Relaxed structures from a DFT study of the reaction HCN* → CH* + N* on Ir(111) precovered with 5.8 CH per nm²

They can include metastable forms and reference structures, such as a clean host or a free molecule. Learned potentials proposed many of the starting structures, and made any amorphous part.

A slab (C6H6Ir96), relaxed in rev-vdW-DF2 with the first 64 atoms held:
108
Lattice="10.9144 0 0 -5.4572 9.4522 0 0 0 27.5" pbc="T T F"
Ir 1.364 0.788 6
Ir 4.093 0.788 6
Ir 6.822 0.788 6
Ir 9.55 0.788 6
Ir 0 3.151 6
Ir 2.729 3.151 6
Ir 5.457 3.151 6
Ir 8.186 3.151 6
Ir -1.364 5.514 6
Ir 1.364 5.514 6
Ir 4.093 5.514 6
Ir 6.822 5.514 6
Ir -2.729 7.877 6
Ir 0 7.877 6
Ir 2.729 7.877 6
Ir 5.457 7.877 6
Ir 0 0 8.228
Ir 2.729 0 8.228
Ir 5.457 0 8.228
Ir 8.186 0 8.228
Ir -1.364 2.363 8.228
Ir 1.364 2.363 8.228
Ir 4.093 2.363 8.228
Ir 6.822 2.363 8.228
Ir -2.729 4.726 8.228
Ir 0 4.726 8.228
Ir 2.729 4.726 8.228
Ir 5.457 4.726 8.228
Ir -4.093 7.089 8.228
Ir -1.364 7.089 8.228
Ir 1.364 7.089 8.228
Ir 4.093 7.089 8.228
Ir 0 1.575 10.456
Ir 2.729 1.575 10.456
Ir 5.457 1.575 10.456
Ir 8.186 1.575 10.456
Ir -1.364 3.938 10.456
Ir 1.364 3.938 10.456
Ir 4.093 3.938 10.456
Ir 6.822 3.938 10.456
Ir -2.729 6.301 10.456
Ir 0 6.301 10.456
Ir 2.729 6.301 10.456
Ir 5.457 6.301 10.456
Ir -4.093 8.665 10.456
Ir -1.364 8.665 10.456
Ir 1.364 8.665 10.456
Ir 4.093 8.665 10.456
Ir 1.364 0.788 12.684
Ir 4.093 0.788 12.684
Ir 6.822 0.788 12.684
Ir 9.55 0.788 12.684
Ir 0 3.151 12.684
Ir 2.729 3.151 12.684
Ir 5.457 3.151 12.684
Ir 8.186 3.151 12.684
Ir -1.364 5.514 12.684
Ir 1.364 5.514 12.684
Ir 4.093 5.514 12.684
Ir 6.822 5.514 12.684
Ir -2.729 7.877 12.684
Ir 0 7.877 12.684
Ir 2.729 7.877 12.684
Ir 5.457 7.877 12.684
Ir 5.469 0.005 14.885
Ir -1.347 2.366 14.931
Ir 1.359 2.363 14.874
Ir 4.09 2.36 14.865
Ir 6.831 2.362 14.903
Ir 0.003 4.727 14.878
Ir 2.723 4.716 14.923
Ir 5.453 4.731 14.899
Ir 8.183 4.723 14.909
Ir -4.084 7.084 14.867
Ir -1.363 7.081 14.901
Ir 1.375 7.077 14.893
Ir 4.094 7.088 14.922
Ir -2.733 9.444 14.918
Ir 2.738 9.443 14.874
Ir 5.46 9.443 14.876
Ir 0.057 1.514 17.138
Ir 5.391 1.584 17.07
Ir -2.721 6.327 17.143
Ir -4.103 8.647 17.148
Ir -1.295 8.671 17.081
Ir 4.097 8.709 17.142
Ir 2.791 1.543 17.166
Ir -1.39 3.948 17.244
Ir 1.368 3.927 17.232
Ir 4.167 3.935 17.179
Ir 6.857 3.865 17.18
Ir 0.011 6.33 17.16
Ir 2.773 6.271 17.171
Ir 5.463 6.286 17.249
Ir 1.34 8.633 17.159
Ir 8.191 1.581 17.252
C 1.405 2.267 18.416
C -4.024 7.111 18.443
C 2.711 9.378 18.429
C 8.166 3.156 18.527
C -0.002 4.801 18.458
C 4.075 5.47 18.481
H 1.379 2.221 19.513
H -3.964 7.144 19.538
H 2.718 9.303 19.524
H 8.126 3.187 19.623
H 0.008 4.824 19.555
H 4.026 5.438 19.577
